Relaxed structures from a DFT study of B on Si's site at the perfect 60° dislocation in Si (Fd-3m)

They can include metastable forms and reference structures, such as a clean host or a free molecule. Learned potentials proposed many of the starting structures, and made any amorphous part.

The defect in the dipole's cell (BSi575), relaxed in r2SCAN:
576
Lattice="18.2425 -18.9558 -1.0481 21.6862 18.9558 0.6063 0 0 15.3992" pbc="T T T"
Si 23.862 -0.358 -0.183
Si 25.995 0.523 -0.198
Si 17.63 -2.758 -0.063
Si 19.813 -16.202 0.007
Si 22.101 -15.403 0.02
Si 20.056 -6.713 0.049
Si 22.269 -5.91 0.047
Si 15.479 -3.595 0.004
Si 22.124 -3.539 -0.035
Si 24.334 -2.705 -0.017
Si 15.463 -15.432 0.061
Si 15.63 -13.081 0.132
Si 22.27 -13.034 0.07
Si 24.545 -12.269 0.111
Si 17.837 -12.249 0.086
Si 17.89 -9.888 0.104
Si 24.594 -9.874 0.107
Si 20.102 -9.079 0.08
Si 13.499 -6.832 0.143
Si 26.844 -6.645 0.121
Si 15.641 -5.948 0.083
Si 29.095 -3.299 0.138
Si 11.299 -3.177 0.141
Si 13.536 -9.149 0.171
Si 26.85 -9.072 0.167
Si 29.097 -5.753 0.185
Si 11.337 -9.883 0.341
Si 31.532 -2.625 0.348
Si 10.893 -0.929 0.329
Si 32.201 -0.308 0.441
Si 9.127 -6.145 0.479
Si 38.788 -0.425 0.51
Si 34.482 0.4 0.514
Si 6.913 -6.791 0.604
Si 9.145 -3.86 0.587
Si 34.925 2.735 0.722
Si 4.992 -2.748 0.756
Si 30.745 3.841 0.882
Si 33.018 6.77 0.875
Si 5.433 -0.412 0.968
Si 7.708 0.31 1.038
Si 1.139 0.409 0.972
Si 30.805 6.125 0.991
Si 29.016 0.973 1.135
Si 8.399 2.62 1.133
Si 28.526 3.239 1.119
Si 28.595 9.86 1.138
Si 10.844 3.291 1.342
Si 10.843 5.745 1.296
Si 26.47 6.767 1.288
Si 13.089 9.061 1.315
Si 26.41 9.092 1.291
Si 24.307 13.06 1.349
Si 24.517 3.582 1.438
Si 17.684 5.913 1.435
Si 24.311 5.931 1.405
Si 13.097 6.635 1.36
Si 19.897 6.707 1.434
Si 19.841 9.071 1.402
Si 15.346 9.862 1.375
Si 22.054 9.874 1.377
Si 22.099 12.234 1.396
Si 15.391 12.258 1.371
Si 17.666 13.02 1.412
Si 24.46 15.413 1.42
Si 15.631 2.727 1.496
Si 22.355 2.755 1.529
Si 17.843 3.547 1.517
Si 17.829 15.389 1.461
Si 20.116 16.186 1.474
Si 13.979 -0.455 1.673
Si 20.55 -0.406 1.725
Si 27.189 -0.275 1.744
Si 16.119 0.39 1.662
Si 22.728 0.412 1.731
Si 18.745 -15.401 1.943
Si 18.762 -3.563 1.877
Si 25.553 -3.485 1.94
Si 14.378 -2.805 1.923
Si 20.948 -2.754 1.866
Si 16.505 -16.238 1.966
Si 18.924 -13.04 2.001
Si 21.164 -12.237 1.995
Si 21.219 -9.868 2.004
Si 16.793 -9.096 2.034
Si 23.458 -9.076 2.021
Si 16.739 -6.742 2.009
Si 23.424 -6.694 1.984
Si 18.925 -5.924 1.965
Si 25.658 -5.873 2.021
Si 12.365 -3.905 2.046
Si 27.791 -2.59 1.998
Si 14.568 -12.261 2.064
Si 14.608 -9.924 2.093
Si 27.975 -9.92 2.111
Si 30.229 -6.618 2.134
Si 12.435 -6.188 2.121
Si 32.519 -5.877 2.243
Si 10.233 -9.164 2.304
Si 32.635 -3.489 2.279
Si 34.983 -2.76 2.345
Si 31.132 0.732 2.259
Si 10.229 -6.864 2.366
Si 35.488 -0.427 2.433
Si 8.127 -2.953 2.547
Si 37.759 0.38 2.452
Si 5.867 -5.968 2.551
Si 5.941 -3.641 2.65
Si 33.922 3.619 2.657
Si 10.847 -0.895 2.775
Si 31.711 2.951 2.754
Si 34.047 5.946 2.773
Si 2.185 -0.4 2.897
Si 4.474 0.404 2.936
Si 8.569 -0.67 2.958
Si 4.947 2.742 2.994
Si 29.71 6.822 2.968
Si 29.696 9.124 3.036
Si 7.296 3.466 3.06
Si 7.418 5.857 3.092
Si 27.543 6.035 3.233
Si 9.709 6.6 3.197
Si 11.964 9.904 3.221
Si 25.323 9.908 3.213
Si 12.154 2.626 3.322
Si 27.668 3.713 3.274
Si 14.29 5.878 3.307
Si 16.526 6.691 3.346
Si 23.199 6.725 3.32
Si 16.485 9.072 3.31
Si 23.143 9.078 3.296
Si 18.725 9.858 3.326
Si 18.775 12.227 3.335
Si 25.352 12.24 3.255
Si 21.016 13.027 3.33
Si 25.57 2.809 3.411
Si 14.403 3.495 3.385
Si 21.206 3.558 3.438
Si 21.016 5.916 3.366
Si 21.19 15.388 3.389
Si 23.434 16.216 3.372
Si 12.693 0.307 3.501
Si 19.016 2.751 3.459
Si 17.229 -0.419 3.629
Si 19.394 0.403 3.621
Si 23.932 -0.384 3.681
Si 26.097 0.497 3.674
Si 15.491 -3.599 3.849
Si 22.114 -3.55 3.813
Si 17.639 -2.763 3.793
Si 24.33 -2.733 3.835
Si 19.809 -16.2 3.86
Si 15.444 -15.432 3.895
Si 22.095 -15.396 3.87
Si 22.267 -13.029 3.919
Si 17.833 -12.253 3.933
Si 20.099 -9.084 3.928
Si 20.052 -6.717 3.895
Si 15.642 -5.954 3.939
Si 22.265 -5.918 3.895
Si 11.222 -2.996 3.855
Si 15.621 -13.078 3.97
Si 24.542 -12.266 3.957
Si 17.886 -9.891 3.952
Si 24.592 -9.872 3.955
Si 26.848 -9.073 4.015
Si 13.513 -6.871 4.048
Si 26.84 -6.647 3.968
Si 29.091 -5.759 4.03
Si 29.08 -3.308 3.977
Si 13.541 -9.181 4.051
Si 11.335 -9.905 4.197
Si 31.501 -2.634 4.185
Si 32.037 -0.293 4.194
Si 9.138 -6.097 4.318
Si 34.385 0.41 4.318
Si 6.924 -6.761 4.447
Si 9.138 -3.798 4.413
Si 38.797 -0.43 4.364
Si 5.017 -2.751 4.621
Si 34.897 2.737 4.551
Si 33.007 6.743 4.735
Si 1.127 0.413 4.817
Si 30.789 3.789 4.773
Si 5.534 -0.424 4.857
Si 30.792 6.085 4.863
Si 7.878 0.289 4.974
Si 8.432 2.626 4.993
Si 28.602 9.887 4.984
Si 26.434 6.846 5.13
Si 26.398 9.157 5.129
Si 10.861 3.299 5.2
Si 10.849 5.75 5.15
Si 24.301 5.942 5.244
Si 13.101 6.637 5.212
Si 13.091 9.062 5.166
Si 15.347 9.861 5.226
Si 22.055 9.875 5.228
Si 22.101 12.236 5.247
Si 15.393 12.255 5.223
Si 24.315 13.051 5.205
Si 15.623 2.727 5.342
Si 28.699 2.984 5.285
Si 24.465 3.588 5.328
Si 17.68 5.909 5.286
Si 19.894 6.704 5.287
Si 19.842 9.07 5.253
Si 17.668 13.016 5.263
Si 17.833 15.383 5.311
Si 24.477 15.409 5.28
Si 20.116 16.183 5.323
Si 22.315 2.755 5.387
Si 17.843 3.541 5.364
Si 13.848 -0.499 5.496
Si 16.016 0.378 5.497
Si 22.72 0.411 5.549
Si 20.556 -0.411 5.557
Si 18.764 -3.569 5.731
Si 20.948 -2.759 5.717
Si 27.243 -0.317 5.671
Si 16.481 -16.233 5.811
Si 18.731 -15.405 5.793
Si 21.159 -12.242 5.846
Si 23.417 -6.703 5.835
Si 18.931 -5.928 5.816
Si 12.293 -3.736 5.809
Si 25.543 -3.505 5.794
Si 14.381 -2.809 5.761
Si 18.917 -13.043 5.851
Si 14.585 -12.276 5.92
Si 21.214 -9.872 5.855
Si 16.798 -9.096 5.885
Si 23.454 -9.084 5.872
Si 16.747 -6.74 5.86
Si 12.387 -6.062 5.937
Si 25.652 -5.889 5.874
Si 27.789 -2.635 5.857
Si 14.626 -9.95 5.954
Si 27.975 -9.915 5.96
Si 30.229 -6.611 5.983
Si 10.238 -9.145 6.145
Si 32.518 -5.867 6.088
Si 32.635 -3.474 6.12
Si 10.222 -6.843 6.206
Si 34.982 -2.754 6.187
Si 35.447 -0.414 6.243
Si 31.358 0.654 6.221
Si 37.737 0.384 6.282
Si 5.884 -5.961 6.408
Si 8.188 -2.95 6.421
Si 29.082 0.894 6.395
Si 5.985 -3.631 6.514
Si 33.981 3.623 6.53
Si 31.794 2.935 6.641
Si 34.063 5.948 6.63
Si 2.167 -0.401 6.728
Si 4.436 0.414 6.745
Si 4.947 2.747 6.834
Si 29.705 6.846 6.819
Si 8.77 -0.725 6.916
Si 7.296 3.48 6.899
Si 7.417 5.867 6.937
Si 29.699 9.146 6.88
Si 9.708 6.607 7.045
Si 27.583 3.881 7.132
Si 27.501 6.163 7.063
Si 23.146 9.082 7.148
Si 11.964 9.908 7.07
Si 25.332 9.905 7.088
Si 25.366 12.241 7.117
Si 12.159 2.596 7.181
Si 14.404 3.485 7.239
Si 14.288 5.87 7.159
Si 21.021 5.914 7.218
Si 16.523 6.686 7.198
Si 23.206 6.728 7.174
Si 16.484 9.067 7.16
Si 18.724 9.855 7.177
Si 18.773 12.224 7.186
Si 21.013 13.024 7.181
Si 21.183 15.384 7.237
Si 23.423 16.214 7.214
Si 19.007 2.749 7.314
Si 25.565 2.792 7.26
Si 21.194 3.554 7.304
Si 17.225 -0.416 7.446
Si 12.756 0.281 7.425
Si 23.823 -0.401 7.517
Si 19.403 0.401 7.454
Si 25.963 0.441 7.504
Si 17.63 -2.759 7.637
Si 19.812 -16.203 7.705
Si 22.1 -15.403 7.719
Si 20.049 -6.722 7.748
Si 22.261 -5.925 7.747
Si 15.479 -3.595 7.704
Si 22.108 -3.558 7.664
Si 24.317 -2.738 7.684
Si 15.454 -15.434 7.767
Si 15.626 -13.083 7.833
Si 22.27 -13.034 7.769
Si 17.834 -12.253 7.786
Si 24.545 -12.27 7.81
Si 17.886 -9.892 7.805
Si 24.593 -9.875 7.807
Si 20.098 -9.086 7.78
Si 13.499 -6.832 7.844
Si 26.843 -6.647 7.821
Si 15.641 -5.949 7.784
Si 29.094 -3.303 7.838
Si 11.3 -3.175 7.841
Si 13.536 -9.151 7.872
Si 26.85 -9.073 7.866
Si 29.097 -5.756 7.884
Si 11.337 -9.883 8.043
Si 31.535 -2.631 8.049
Si 10.894 -0.927 8.03
Si 32.216 -0.319 8.145
Si 9.129 -6.142 8.181
Si 38.787 -0.425 8.208
Si 34.49 0.398 8.214
Si 6.914 -6.786 8.306
Si 9.146 -3.856 8.288
Si 34.914 2.735 8.436
Si 4.992 -2.749 8.456
Si 30.78 3.838 8.605
Si 33.016 6.767 8.579
Si 5.433 -0.412 8.668
Si 7.708 0.31 8.737
Si 1.139 0.408 8.669
Si 30.8 6.123 8.71
Si 29.036 0.92 8.844
Si 8.399 2.62 8.832
Si 28.598 9.864 8.843
Si 10.845 3.291 9.041
Si 10.843 5.745 8.995
Si 26.446 6.81 9.043
Si 13.089 9.061 9.014
Si 26.401 9.127 9.012
Si 28.626 3.164 9.073
Si 17.684 5.913 9.136
Si 24.3 5.934 9.101
Si 13.097 6.635 9.06
Si 19.897 6.706 9.137
Si 19.842 9.071 9.103
Si 15.346 9.862 9.074
Si 22.054 9.875 9.079
Si 22.099 12.235 9.096
Si 15.391 12.258 9.07
Si 17.666 13.02 9.111
Si 24.309 13.054 9.055
Si 24.462 15.409 9.122
Si 15.635 2.728 9.199
Si 22.324 2.749 9.249
Si 17.848 3.547 9.222
Si 24.476 3.583 9.184
Si 17.83 15.39 9.159
Si 20.117 16.186 9.173
Si 13.98 -0.455 9.374
Si 20.545 -0.41 9.427
Si 16.12 0.39 9.363
Si 22.723 0.406 9.437
Si 27.18 -0.293 9.454
Si 18.747 -15.402 9.641
Si 18.758 -3.566 9.578
Si 25.546 -3.496 9.642
Si 14.379 -2.805 9.624
Si 20.944 -2.759 9.568
Si 16.508 -16.238 9.665
Si 18.924 -13.041 9.699
Si 21.164 -12.238 9.694
Si 21.218 -9.87 9.704
Si 16.791 -9.099 9.735
Si 23.457 -9.08 9.721
Si 16.737 -6.744 9.71
Si 23.421 -6.699 9.684
Si 18.923 -5.927 9.665
Si 25.656 -5.881 9.722
Si 12.365 -3.905 9.746
Si 27.786 -2.605 9.699
Si 14.564 -12.265 9.765
Si 14.605 -9.928 9.795
Si 27.974 -9.92 9.81
Si 30.23 -6.619 9.835
Si 12.435 -6.188 9.821
Si 32.52 -5.879 9.943
Si 10.234 -9.164 10.005
Si 32.637 -3.492 9.981
Si 34.985 -2.762 10.045
Si 31.153 0.712 9.969
Si 10.23 -6.864 10.067
Si 35.491 -0.429 10.135
Si 8.127 -2.952 10.248
Si 37.762 0.379 10.152
Si 5.866 -5.968 10.254
Si 5.94 -3.641 10.351
Si 33.907 3.611 10.381
Si 10.847 -0.896 10.476
Si 31.691 2.94 10.503
Si 34.043 5.94 10.477
Si 2.185 -0.4 10.597
Si 4.473 0.404 10.635
Si 8.568 -0.669 10.658
Si 4.947 2.742 10.693
Si 29.71 6.823 10.687
Si 29.696 9.124 10.741
Si 7.296 3.465 10.758
Si 7.418 5.857 10.792
Si 9.709 6.6 10.897
Si 11.964 9.903 10.92
Si 25.324 9.906 10.946
Si 12.154 2.626 11.022
Si 14.29 5.878 11.007
Si 27.542 6.04 10.959
Si 16.526 6.691 11.047
Si 23.202 6.726 11.027
Si 16.485 9.072 11.009
Si 23.143 9.078 10.998
Si 18.725 9.858 11.027
Si 18.775 12.228 11.034
Si 25.352 12.239 10.968
Si 21.016 13.027 11.031
Si 25.573 2.808 11.133
Si 14.403 3.495 11.085
Si 27.67 3.722 11.143
Si 21.018 5.915 11.069
Si 21.19 15.388 11.088
Si 23.434 16.216 11.071
Si 12.693 0.307 11.202
Si 19.017 2.751 11.171
Si 21.209 3.557 11.165
Si 17.229 -0.42 11.331
Si 19.395 0.402 11.325
Si 23.935 -0.384 11.384
Si 26.101 0.497 11.387
Si 15.49 -3.6 11.55
Si 22.115 -3.549 11.514
Si 17.639 -2.764 11.494
Si 24.331 -2.733 11.538
Si 19.813 -16.199 11.558
Si 15.452 -15.433 11.596
Si 22.097 -15.396 11.569
Si 22.268 -13.029 11.618
Si 17.835 -12.253 11.632
Si 20.1 -9.083 11.627
Si 20.052 -6.717 11.595
Si 15.64 -5.956 11.64
Si 22.266 -5.918 11.595
Si 11.221 -2.997 11.555
Si 15.624 -13.078 11.67
Si 24.543 -12.266 11.657
Si 17.887 -9.891 11.652
Si 24.592 -9.872 11.655
Si 26.849 -9.073 11.715
Si 13.511 -6.873 11.749
Si 26.84 -6.647 11.67
Si 29.091 -5.76 11.73
Si 29.081 -3.31 11.68
Si 13.537 -9.184 11.752
Si 11.331 -9.91 11.899
Si 31.503 -2.638 11.887
Si 32.046 -0.3 11.909
Si 9.136 -6.099 12.019
Si 34.391 0.407 12.023
Si 6.923 -6.763 12.148
Si 9.138 -3.8 12.113
Si 38.798 -0.431 12.065
Si 5.016 -2.749 12.322
Si 34.909 2.733 12.257
Si 33.003 6.739 12.435
Si 1.127 0.414 12.516
Si 30.697 3.783 12.513
Si 5.533 -0.423 12.557
Si 30.79 6.077 12.582
Si 7.878 0.29 12.675
Si 8.432 2.626 12.693
Si 28.599 9.884 12.689
Si 10.849 5.749 12.85
Si 10.859 3.299 12.9
Si 24.313 5.939 12.942
Si 13.101 6.637 12.911
Si 26.466 6.801 12.895
Si 13.09 9.062 12.866
Si 26.41 9.12 12.852
Si 15.347 9.861 12.926
Si 22.054 9.874 12.931
Si 22.101 12.235 12.948
Si 15.393 12.254 12.924
Si 24.313 13.057 12.911
Si 15.62 2.726 13.043
Si 17.68 5.908 12.987
Si 19.895 6.704 12.989
Si 19.841 9.07 12.954
Si 17.667 13.016 12.962
Si 17.833 15.382 13.011
Si 24.475 15.413 12.982
Si 20.116 16.183 13.022
Si 22.352 2.762 13.107
Si 17.838 3.54 13.068
Si 24.511 3.593 13.074
Si 13.846 -0.503 13.196
Si 16.014 0.376 13.198
Si 20.564 -0.406 13.259
Si 22.729 0.417 13.255
Si 28.583 3.102 13.256
Si 18.767 -3.565 13.432
Si 20.952 -2.753 13.418
Si 27.255 -0.305 13.38
Si 16.492 -16.233 13.509
Si 18.738 -15.404 13.492
Si 21.161 -12.24 13.546
Si 23.42 -6.7 13.535
Si 18.933 -5.925 13.516
Si 12.289 -3.744 13.509
Si 25.549 -3.498 13.496
Si 14.377 -2.813 13.461
Si 18.919 -13.042 13.55
Si 14.589 -12.273 13.619
Si 21.216 -9.87 13.555
Si 16.8 -9.093 13.585
Si 23.455 -9.081 13.572
Si 16.749 -6.738 13.56
Si 12.379 -6.071 13.637
Si 25.654 -5.883 13.575
Si 27.794 -2.625 13.556
Si 14.628 -9.947 13.653
Si 27.975 -9.915 13.66
Si 30.229 -6.611 13.684
Si 10.219 -9.167 13.845
Si 32.518 -5.868 13.789
Si 32.635 -3.476 13.823
Si 10.213 -6.861 13.905
Si 34.982 -2.755 13.887
Si 35.449 -0.417 13.948
Si 31.35 0.674 13.917
Si 37.739 0.384 13.984
Si 5.884 -5.96 14.108
Si 8.188 -2.951 14.121
Si 29.076 0.923 14.106
Si 5.984 -3.63 14.214
Si 33.984 3.629 14.222
Si 31.797 2.951 14.336
Si 34.07 5.952 14.328
Si 2.166 -0.397 14.428
Si 4.435 0.416 14.446
Si 4.947 2.748 14.535
Si 29.648 6.802 14.519
Si 8.769 -0.725 14.615
Si 7.296 3.48 14.599
Si 7.417 5.867 14.637
Si 29.678 9.108 14.581
Si 9.708 6.607 14.745
B 27.573 3.885 14.849
Si 27.513 5.88 14.773
Si 23.149 9.077 14.848
Si 11.964 9.909 14.77
Si 25.335 9.901 14.788
Si 25.366 12.239 14.816
Si 12.156 2.595 14.881
Si 14.399 3.485 14.938
Si 14.287 5.87 14.859
Si 21.027 5.915 14.918
Si 16.522 6.687 14.897
Si 23.215 6.723 14.874
Si 16.483 9.067 14.86
Si 18.722 9.855 14.877
Si 18.772 12.224 14.886
Si 21.012 13.024 14.88
Si 21.182 15.385 14.937
Si 23.42 16.219 14.914
Si 19.01 2.75 15.013
Si 25.804 2.926 14.957
Si 21.198 3.554 15.004
Si 17.226 -0.416 15.145
Si 12.755 0.28 15.124
Si 19.404 0.402 15.153
